Relaxed point defects in SbSnLu7W11O48 (P1)

Each is one defect in a periodic cell, named by the atoms that it adds and removes. Nearby atoms may have rearranged, and its site needn't be the most stable one. Unless it was free, the lattice is the bulk crystal's, which may come from another functional.

One O vacancy (Lu14O95Sb2Sn2W22), relaxed in r2SCAN:
135
Lattice="9.9262 -0.012 9.8378 0.0659 0.026 -19.6762 19.8829 13.6486 29.512" pbc="T T T"
Sb 2.556 0.135 -14.92
O 3.368 1.446 -13.815
Sn 4.651 1.539 -12.306
O 0.874 0.454 -11.523
O 5.929 1.742 -10.721
W 6.176 1.946 -8.941
O 7.887 2.225 -8.616
O 5.223 3.296 -8.307
O 5.689 0.481 -8.101
Lu 9.659 1.656 -7.311
O 10.019 3.749 -6.815
O 11.22 1.07 -6.055
O 8.178 1.318 -5.699
W 7.416 0.131 -4.631
O 10.825 4.85 -4.244
O 3.262 1.356 -3.93
O 6.211 0.964 -3.6
O 7.807 4.45 -3.498
Sn 4.583 1.59 -2.514
Lu 9.629 5.18 -2.453
O 0.837 0.399 -1.708
O 10.344 3.27 -1.695
O 11.225 6.076 -1.262
O 13.072 2.207 -1.233
W 11.299 1.967 -0.967
O 5.888 1.882 -0.944
O 8.255 5.571 -0.771
W 12.44 6.88 -0.254
W 6.2 1.938 0.836
O 10.98 1.903 0.764
O 13.246 5.676 0.769
O 7.912 2.181 1.165
O 16.272 6.023 1.333
O 5.725 0.4 1.555
O 5.256 3.23 1.605
Lu 14.583 5.182 2.452
Lu 9.718 1.581 2.563
O 10.014 3.696 3.061
O 14.803 10.081 3.111
O 10.752 6.46 3.187
O 14.217 7.24 3.185
O 12.803 4.478 3.509
O 11.18 0.949 3.846
W 11.1 4.853 3.844
W 13.799 8.827 3.862
O 8.105 1.31 4.13
O 15.756 4.766 4.273
W 7.398 0.075 5.166
O 10.809 4.881 5.598
O 14.078 8.798 5.615
W 16.02 4.755 6.023
W 18.763 8.81 5.95
O 6.17 0.818 6.247
O 7.797 4.435 6.311
O 17.053 9.125 6.292
O 15.629 6.355 6.664
O 19.195 7.241 6.653
O 5.096 3.434 6.847
O 14.972 3.525 6.802
Lu 9.603 5.165 7.382
Lu 15.272 8.437 7.397
O 10.302 3.222 8.093
O 13.619 7.599 8.53
O 11.187 6.023 8.608
O 13.016 2.187 8.651
W 11.246 1.933 8.848
O 8.204 5.514 9.061
O 16.61 7.974 9.079
O 18.919 11.823 9.143
W 12.436 6.81 9.587
W 17.417 6.775 10.111
O 10.873 1.887 10.568
O 13.24 5.587 10.59
O 21.591 8.09 10.607
W 18.645 11.749 10.922
O 18.647 7.59 11.088
O 16.234 5.992 11.171
O 16.941 11.494 11.264
O 19.615 10.432 11.604
Lu 14.558 5.128 12.292
Lu 20.237 8.474 12.302
O 14.161 7.199 12.993
O 14.767 10.042 12.966
O 10.736 6.468 13.066
O 12.754 4.438 13.339
O 22.013 9.154 13.393
O 23.704 13.017 13.48
W 11.057 4.843 13.68
W 13.759 8.781 13.694
O 18.998 8.727 14.076
O 15.686 4.737 14.15
O 14.036 8.722 15.447
O 21.653 12.457 15.625
W 18.71 8.777 15.822
W 15.997 4.704 15.89
O 16.985 9.08 16.098
O 19.131 7.21 16.538
O 15.578 6.282 16.568
O 19.679 10.068 16.556
Lu 15.246 8.395 17.225
Lu 20.259 12.085 17.165
O 24.157 13.259 17.835
O 24.69 10.396 18.016
O 13.567 7.662 18.391
O 21.989 11.367 18.37
W 23.695 11.721 18.646
O 16.6 7.949 18.901
O 18.961 11.877 18.955
W 17.398 6.746 19.934
O 23.933 11.861 20.385
O 21.625 8.021 20.473
W 18.671 11.726 20.697
O 18.652 7.543 20.898
O 16.953 11.398 20.992
O 19.662 10.403 21.358
O 29.092 13.257 21.493
Lu 20.222 8.467 22.108
Lu 24.997 12.159 22.313
O 21.972 9.141 23.246
O 23.519 12.885 23.52
O 18.935 8.732 23.874
O 26.527 12.548 23.883
Sb 22.17 13.531 24.702
O 28.528 12.992 25.88
O 19.703 10.088 26.319
Lu 20.091 12.054 27.138
O 24.254 13.273 27.717
O 24.725 10.407 27.768
O 22.024 11.422 27.936
W 23.717 11.713 28.401
O 23.848 11.757 30.159
O 29.052 13.219 31.346
Lu 25.098 12.089 31.975
O 26.539 12.507 33.642
O 28.57 12.943 35.632
